Relaxed structures: R-3 ScCl3(0001) on P63mc ZnO(0001)B

1 cell of ScCl3(0001) on 4 of ZnO(0001)B, with [11-20] along [11-20]; the film is strained by +1.8% and +1.8% in the plane and −0.3% along its normal. The learned potential PET-MAD placed the film on the substrate, for up to three pairs of terminations. DFT then relaxed up to 6 Å on each side of the interface, with the rest of the substrate held and the rest of the film rigid, and the same atoms of each slab alone.

The interface (24 Cl, 36 O, 8 Sc and 36 Zn atoms), relaxed in r2SCAN+rVV10:
104
Lattice="6.4641 0 0 3.232 5.5981 0 0 0 60.48" pbc="T T F"
Zn 3.262 1.895 7.905
Zn 6.437 1.898 7.911
Zn 4.85 4.635 7.91
O 1.617 0.942 8.165
O 4.85 0.963 8.178
O 3.241 3.739 8.178
O 6.46 3.741 8.181
Zn 4.848 0.887 10.112
Zn 3.189 3.76 10.116
Zn 6.507 3.761 10.119
Zn 1.617 0.937 10.249
O 3.239 1.874 10.792
O 6.459 1.873 10.792
O 4.848 4.663 10.792
O 8.081 4.67 10.83
Zn 3.232 1.866 12.767
Zn 6.464 1.866 12.767
Zn 4.848 4.665 12.767
Zn 8.08 4.665 12.767
O 1.616 0.933 13.392
O 4.848 0.933 13.392
O 3.232 3.732 13.392
O 6.464 3.732 13.392
Zn 1.616 0.933 15.368
Zn 4.848 0.933 15.368
Zn 3.232 3.732 15.368
Zn 6.464 3.732 15.368
O 3.232 1.866 15.993
O 6.464 1.866 15.993
O 4.848 4.665 15.993
O 8.08 4.665 15.993
Zn 3.232 1.866 17.969
Zn 6.464 1.866 17.969
Zn 4.848 4.665 17.969
Zn 8.08 4.665 17.969
O 1.616 0.933 18.594
O 4.848 0.933 18.594
O 3.232 3.732 18.594
O 6.464 3.732 18.594
Zn 1.616 0.933 20.57
Zn 4.848 0.933 20.57
Zn 3.232 3.732 20.57
Zn 6.464 3.732 20.57
O 3.232 1.866 21.195
O 6.464 1.866 21.195
O 4.848 4.665 21.195
O 8.08 4.665 21.195
Zn 3.232 1.866 23.171
Zn 6.464 1.866 23.171
Zn 4.848 4.665 23.171
Zn 8.08 4.665 23.171
O 1.616 0.933 23.796
O 4.848 0.933 23.796
O 3.232 3.732 23.796
O 6.464 3.732 23.796
Zn 4.848 0.931 25.736
Zn 1.616 0.886 25.781
Zn 3.269 3.752 25.78
Zn 6.427 3.752 25.78
O 3.229 1.866 26.325
O 6.468 1.866 26.324
O 8.08 4.659 26.327
O 4.847 4.661 26.572
Zn 3.331 1.807 28.269
Zn 6.367 1.806 28.268
Zn 8.079 4.777 28.272
Zn 4.848 4.659 28.648
O 4.849 0.932 28.951
O 1.618 1.039 29.036
O 3.13 3.671 29.049
O 6.564 3.672 29.043
Zn 1.614 2.79 29.96
Cl 4.624 0.564 32.137
Cl 4.632 4.675 32.155
Cl 1.528 2.636 32.304
Sc 2.635 0.696 33.59
Sc 9.086 4.571 33.599
Cl 3.503 2.632 34.925
Cl 0.556 0.612 35.015
Cl 7.021 4.658 35.028
Cl 4.691 0.973 38.017
Cl 7.901 2.494 38.018
Cl 4.979 4.511 38.018
Sc 2.625 0.793 39.417
Sc 5.857 2.659 39.442
Cl 0.579 0.955 40.837
Cl 3.789 2.483 40.84
Cl 6.74 4.539 40.84
Cl 4.979 0.779 43.87
Cl 7.922 2.839 43.868
Cl 4.669 4.361 43.869
Sc 5.857 2.659 45.269
Sc 2.625 4.525 45.293
Cl 6.74 0.807 46.691
Cl 3.811 2.821 46.689
Cl 7.021 4.349 46.691
Cl 4.68 0.628 49.743
Cl 1.734 2.655 49.745
Cl 4.684 4.691 49.743
Sc 2.622 0.793 51.145
Sc 2.623 4.525 51.145
Cl 0.567 0.618 52.556
Cl 3.5 2.66 52.556
Cl 7.035 4.698 52.555

The strained slab of R-3 ScCl3(0001) alone (24 Cl and 8 Sc atoms), relaxed in r2SCAN+rVV10:
32
Lattice="6.4641 0 0 3.232 5.5981 0 0 0 33.6" pbc="T T F"
Cl 4.686 0.624 6.601
Cl 1.756 2.659 6.604
Cl 4.688 4.701 6.601
Sc 2.634 0.797 8.011
Sc 2.635 4.528 8.01
Cl 0.569 0.631 9.411
Cl 3.524 2.663 9.413
Cl 7.039 4.689 9.41
Cl 4.695 0.972 12.46
Cl 1.442 2.493 12.461
Cl 4.984 4.51 12.461
Sc 2.63 0.792 13.86
Sc 5.862 2.658 13.885
Cl 0.584 0.954 15.28
Cl 3.794 2.481 15.283
Cl 6.745 4.537 15.283
Cl 4.984 0.778 18.313
Cl 7.927 2.838 18.311
Cl 4.674 4.359 18.312
Sc 5.862 2.658 19.712
Sc 2.63 4.524 19.736
Cl 6.745 0.805 21.134
Cl 3.816 2.82 21.132
Cl 7.026 4.347 21.135
Cl 4.685 0.627 24.186
Cl 1.739 2.654 24.189
Cl 4.689 4.689 24.186
Sc 2.627 0.792 25.588
Sc 2.628 4.524 25.589
Cl 0.572 0.617 26.999
Cl 3.505 2.659 26.999
Cl 7.039 4.696 26.998

The interface (24 Cl, 36 O, 8 Sc and 36 Zn atoms), relaxed in r2SCAN+rVV10:
104
Lattice="6.4641 0 0 3.232 5.5981 0 0 0 60.48" pbc="T T F"
O 6.467 0.006 7.498
Zn 1.461 0.849 8.525
Zn 5.008 0.848 8.523
Zn 3.236 3.92 8.521
O 3.234 1.876 8.956
Zn 6.466 3.741 9.16
O 6.464 1.903 9.417
O 4.874 4.66 9.421
O 8.056 4.659 9.419
Zn 3.234 1.869 11.036
Zn 6.466 1.839 11.366
Zn 4.822 4.685 11.37
Zn 8.108 4.684 11.368
O 1.668 0.968 11.902
O 4.8 0.967 11.901
O 3.234 3.676 11.901
O 6.465 3.735 11.938
Zn 1.616 0.933 13.881
Zn 4.848 0.933 13.881
Zn 3.232 3.732 13.881
Zn 6.464 3.732 13.881
O 3.232 1.866 14.506
O 6.464 1.866 14.506
O 4.848 4.665 14.506
O 8.08 4.665 14.506
Zn 3.232 1.866 16.482
Zn 6.464 1.866 16.482
Zn 4.848 4.665 16.482
Zn 8.08 4.665 16.482
O 1.616 0.933 17.107
O 4.848 0.933 17.107
O 3.232 3.732 17.107
O 6.464 3.732 17.107
Zn 1.616 0.933 19.083
Zn 4.848 0.933 19.083
Zn 3.232 3.732 19.083
Zn 6.464 3.732 19.083
O 3.232 1.866 19.708
O 6.464 1.866 19.708
O 4.848 4.665 19.708
O 8.08 4.665 19.708
Zn 3.232 1.866 21.684
Zn 6.464 1.866 21.684
Zn 4.848 4.665 21.684
Zn 8.08 4.665 21.684
O 1.616 0.933 22.309
O 4.848 0.933 22.309
O 3.232 3.732 22.309
O 6.464 3.732 22.309
Zn 1.616 0.933 24.285
Zn 4.848 0.933 24.285
Zn 3.232 3.732 24.285
Zn 6.464 3.732 24.285
O 3.232 1.866 24.91
O 6.464 1.866 24.91
O 4.848 4.665 24.91
O 8.08 4.665 24.91
Zn 6.475 1.846 26.878
Zn 3.218 1.855 26.878
Zn 4.85 4.675 26.878
Zn 8.081 4.659 26.872
O 1.618 0.927 27.462
O 4.843 0.911 27.527
O 3.22 3.736 27.527
O 6.479 3.73 27.517
Zn 1.621 0.923 29.496
Zn 4.834 1.174 29.473
Zn 3.462 3.598 29.469
Zn 6.247 3.58 29.456
O 3.195 1.85 30.033
O 6.489 1.824 30.012
O 4.864 4.689 30.014
Cl 7.95 4.959 32.487
Cl 1.544 0.928 32.687
Cl 4.956 2.887 32.671
Sc 5.924 1.025 33.998
Sc 5.901 4.748 33.992
Cl 3.884 0.795 35.418
Cl 6.819 2.888 35.397
Cl 3.84 4.888 35.391
Cl 1.54 1.132 38.427
Cl 4.751 2.653 38.428
Cl 8.293 4.67 38.428
Sc 5.939 0.952 39.827
Sc 2.707 2.818 39.852
Cl 3.893 1.114 41.247
Cl 3.589 4.697 41.25
Cl 7.102 2.641 41.25
Cl 1.829 0.938 44.28
Cl 4.772 2.998 44.278
Cl 7.983 4.519 44.279
Sc 2.707 2.818 45.679
Sc 5.939 4.684 45.703
Cl 3.589 0.965 47.101
Cl 7.125 2.98 47.099
Cl 3.87 4.507 47.102
Cl 1.53 0.787 50.153
Cl 5.048 2.814 50.155
Cl 7.998 4.849 50.153
Sc 5.936 0.952 51.555
Sc 5.936 4.684 51.556
Cl 3.881 0.777 52.966
Cl 6.814 2.819 52.966
Cl 3.884 4.856 52.965
